Relaxed structures: Fm-3m KBr(100) on R-3 Y6WO12(11-20)

5 cells of KBr(100) on 2 of Y6WO12(11-20), with [001] along [1-10-1]; the film is strained by +0.9% and −3.3% in the plane and +0.4% along its normal. The learned potential PET-MAD placed the film on the substrate, for up to three pairs of terminations. DFT then relaxed up to 6 Å on each side of the interface, with the rest of the substrate held and the rest of the film rigid, and the same atoms of each slab alone.

The interface (30 Br, 30 K, 96 O, 8 W and 48 Y atoms), relaxed in r2SCAN+rVV10:
212
Lattice="6.4185 0 0 2.5511 16.278 0 0 0 51.2" pbc="T T F"
Y 4.058 0.94 6.874
O 1.242 7.071 6.868
Y 2.125 9.079 6.874
O 5.726 15.21 6.868
O 2.212 1.474 7.615
O 5.062 2.821 7.593
O 6.696 9.613 7.615
O 3.128 10.96 7.593
Y 5.689 7.634 7.758
Y 3.756 15.773 7.758
O 4.864 5.542 7.885
O 2.93 13.681 7.885
O 3.515 8.029 8.051
O 8 16.168 8.051
Y 2.58 5.819 8.159
Y 7.065 13.958 8.159
O 0.835 4.333 8.52
O 5.32 12.472 8.52
W 5.476 4.03 8.898
W 3.542 12.169 8.898
O 3.512 3.974 9.471
O 7.997 12.113 9.471
Y 1.96 2.304 9.699
Y 6.445 10.443 9.699
O 1.134 0.105 9.781
O 5.619 8.244 9.781
O 6.051 2.58 10.099
O 2.262 6.584 10.105
O 4.117 10.719 10.099
O 6.747 14.723 10.105
Y 5.442 0.359 10.419
Y 3.508 8.498 10.419
O 5.586 5.128 10.598
O 3.653 13.267 10.598
O 3.431 0.95 10.932
O 1.497 9.089 10.932
Y 6.74 7.112 11.25
Y 4.806 15.251 11.25
Y 3.251 5.057 11.497
Y 7.736 13.196 11.497
O 2.039 3.118 11.772
O 6.524 11.257 11.772
O 4.267 7.066 12.203
O 8.752 15.205 12.203
Y 6.444 3.763 12.351
Y 4.51 11.902 12.351
O 1.277 5.663 12.556
O 5.762 13.802 12.556
O 5.856 1.503 12.717
O 3.923 9.642 12.717
Y 3.479 1.859 12.968
O 4.34 3.975 13.021
Y 7.964 9.998 12.968
O 2.406 12.114 13.021
O 1.858 0.17 13.284
O 6.343 8.309 13.284
W 0 0 13.798
W 4.485 8.139 13.798
O 2.627 7.97 14.312
O 7.112 16.108 14.312
O 6.563 4.164 14.575
Y 1.006 6.28 14.628
O 4.63 12.303 14.575
Y 5.49 14.419 14.628
O 5.047 6.636 14.879
O 3.113 14.775 14.879
O 3.208 2.477 15.04
O 7.693 10.616 15.04
Y 4.46 4.377 15.245
Y 2.526 12.515 15.245
O 0.217 1.073 15.393
O 4.702 9.213 15.393
O 2.456 5.013 15.817
O 6.941 13.152 15.817
Y 1.284 3.069 16.075
Y 5.769 11.208 16.075
Y 4.167 1.001 16.39
Y 2.234 9.14 16.39
O 7.481 7.196 16.647
O 5.547 15.335 16.647
O 5.234 2.996 17.071
O 3.3 11.135 17.071
Y 5.477 7.832 17.22
Y 3.543 15.971 17.22
O 2.244 1.593 17.424
O 6.728 9.732 17.424
O 4.889 5.573 17.585
O 2.956 13.712 17.585
Y 2.512 5.929 17.836
Y 6.997 14.068 17.836
O 3.373 8.044 17.889
O 7.858 16.183 17.889
O 0.891 4.239 18.152
O 5.376 12.378 18.152
W 5.452 4.069 18.666
W 3.518 12.209 18.666
O 3.594 3.9 19.18
O 8.079 12.039 19.18
O 1.112 0.095 19.444
O 5.596 8.234 19.444
Y 1.972 2.21 19.496
Y 6.457 10.349 19.496
O 6.014 2.566 19.748
O 4.08 10.705 19.748
O 2.241 6.546 19.908
O 6.726 14.685 19.908
Y 5.426 0.307 20.113
Y 3.493 8.446 20.113
O 5.669 5.143 20.262
O 3.735 13.282 20.262
O 3.426 0.968 20.737
O 1.478 9.088 20.668
Y 6.713 7.144 20.917
Y 4.783 15.297 20.981
Y 3.166 5.06 21.218
Y 7.699 13.23 21.238
O 6.525 11.26 21.539
O 1.983 3.092 21.569
O 4.315 7.057 21.837
O 2.436 15.22 21.873
Y 4.52 11.884 22.048
Y 6.38 3.722 22.05
O 1.242 5.62 22.323
O 3.862 9.617 22.288
O 5.814 1.48 22.426
O 5.782 13.799 22.36
O 4.259 3.971 22.733
Y 1.561 9.929 22.728
O 2.408 12.091 22.717
Y 3.491 1.79 22.825
O 6.397 8.24 22.933
O 1.955 0.094 23.035
W 4.444 8.176 23.457
W 2.565 16.276 23.55
O 2.667 7.882 23.954
O 7.23 15.933 24.016
Y 7.271 6.4 24.237
O 6.35 4.217 24.342
O 4.644 12.277 24.313
Y 5.513 14.445 24.386
O 5.029 6.698 24.539
O 3.189 14.74 24.611
Y 4.187 4.649 24.802
O 4.828 9.406 24.775
Y 2.473 12.565 24.809
O 0.373 1.18 24.935
O 7.846 10.591 24.869
O 3.254 2.634 24.973
Y 1.286 3.13 25.531
O 2.144 5.234 25.595
Y 5.941 11.141 25.591
O 6.917 13.163 25.643
K 3.026 8.87 26.532
K 2.614 15.763 26.995
Br 3.689 12.129 27.594
Br 5.782 15.669 27.708
Br 4.567 5.488 27.84
K 4.036 2.348 27.868
Br 6.548 9.399 27.952
K 1.299 5.987 28.109
Br 0.811 2.63 28.256
K 6.983 12.871 28.313
Br 2.949 15.321 30.953
Br 3.426 8.841 31.138
K 3.349 12.056 31.137
K 6.164 15.473 31.131
Br 3.789 2.399 31.183
K 3.866 5.645 31.172
K 6.637 8.921 31.175
K 0.57 2.33 31.34
Br 7.06 5.634 31.252
Br 6.529 12.202 31.315
Br 0.519 2.37 34.472
K 3.728 2.37 34.472
Br 3.597 5.625 34.472
K 6.806 5.625 34.472
K 3.465 8.881 34.472
Br 6.674 8.881 34.472
Br 3.333 12.136 34.472
K 6.543 12.136 34.472
K 3.202 15.392 34.472
Br 6.411 15.392 34.472
K 0.519 2.37 37.759
Br 3.728 2.37 37.759
K 3.597 5.625 37.759
Br 6.806 5.625 37.759
Br 3.465 8.881 37.759
K 6.674 8.881 37.759
K 3.333 12.136 37.759
Br 6.543 12.136 37.759
Br 3.202 15.392 37.759
K 6.411 15.392 37.759
Br 0.527 2.374 41.035
K 3.737 2.374 41.045
Br 3.605 5.63 41.035
K 6.815 5.63 41.045
K 3.474 8.885 41.045
Br 6.683 8.885 41.035
Br 3.342 12.141 41.035
K 6.552 12.141 41.045
K 3.211 15.397 41.045
Br 6.419 15.396 41.035
K 0.523 2.373 44.301
Br 3.733 2.375 44.331
K 3.601 5.628 44.301
Br 6.811 5.63 44.331
Br 3.47 8.886 44.331
K 6.679 8.884 44.301
K 3.338 12.14 44.301
Br 6.548 12.141 44.331
Br 3.207 15.397 44.331
K 6.415 15.395 44.301

The strained slab of Fm-3m KBr(100) alone (30 Br and 30 K atoms), relaxed in r2SCAN+rVV10:
60
Lattice="6.4185 0 0 2.5511 16.278 0 0 0 30.24" pbc="T T F"
Br 0.533 2.386 6.913
K 3.743 2.386 6.939
Br 3.615 5.646 6.91
K 6.824 5.636 6.942
K 3.493 8.898 6.937
Br 6.702 8.891 6.913
K 6.579 12.141 6.94
Br 3.364 12.152 6.911
K 3.206 15.402 6.934
Br 6.41 15.415 6.903
K 0.528 2.371 10.192
Br 3.737 2.376 10.204
K 3.6 5.627 10.192
Br 6.812 5.627 10.204
Br 3.476 8.885 10.204
K 6.686 8.882 10.193
K 3.349 12.141 10.196
Br 6.554 12.141 10.202
Br 3.206 15.394 10.205
K 6.419 15.398 10.187
Br 0.524 2.371 13.479
K 3.733 2.371 13.479
Br 3.601 5.627 13.479
K 6.81 5.627 13.479
K 3.47 8.883 13.479
Br 6.679 8.883 13.479
Br 3.338 12.138 13.479
K 6.547 12.138 13.479
K 3.206 15.394 13.479
Br 6.416 15.394 13.479
K 0.524 2.371 16.766
Br 3.733 2.371 16.766
K 3.601 5.627 16.766
Br 6.81 5.627 16.766
Br 3.47 8.883 16.766
K 6.679 8.883 16.766
K 3.338 12.138 16.766
Br 6.547 12.138 16.766
Br 3.206 15.394 16.766
K 6.416 15.394 16.766
Br 0.532 2.376 20.041
Br 3.61 5.631 20.041
Br 6.687 8.887 20.041
Br 3.346 12.143 20.041
Br 6.424 15.398 20.041
K 3.742 2.376 20.052
K 6.819 5.631 20.052
K 3.479 8.887 20.052
K 6.556 12.143 20.052
K 3.215 15.398 20.052
K 0.528 2.375 23.308
Br 3.738 2.376 23.337
K 3.606 5.63 23.308
Br 6.815 5.632 23.337
Br 3.474 8.888 23.337
K 6.683 8.886 23.308
K 3.342 12.141 23.308
Br 6.552 12.143 23.337
Br 3.211 15.399 23.337
K 6.42 15.397 23.308
